Relaxed crystal structures

BaSm2PtO5 (P4/mbm), relaxed in r2SCAN:
{"group": "P4/mbm", "cell": {"a": 6.684, "c": 5.915}, "sites": [["Ba", "2a", 0, 0, 0], ["Sm", "4h", 0.1733, 0.6733, 0.5], ["Pt", "2d", 0, 0.5, 0], ["O", "2b", 0, 0, 0.5], ["O", "8k", 0.3603, 0.8603, 0.2561]]}
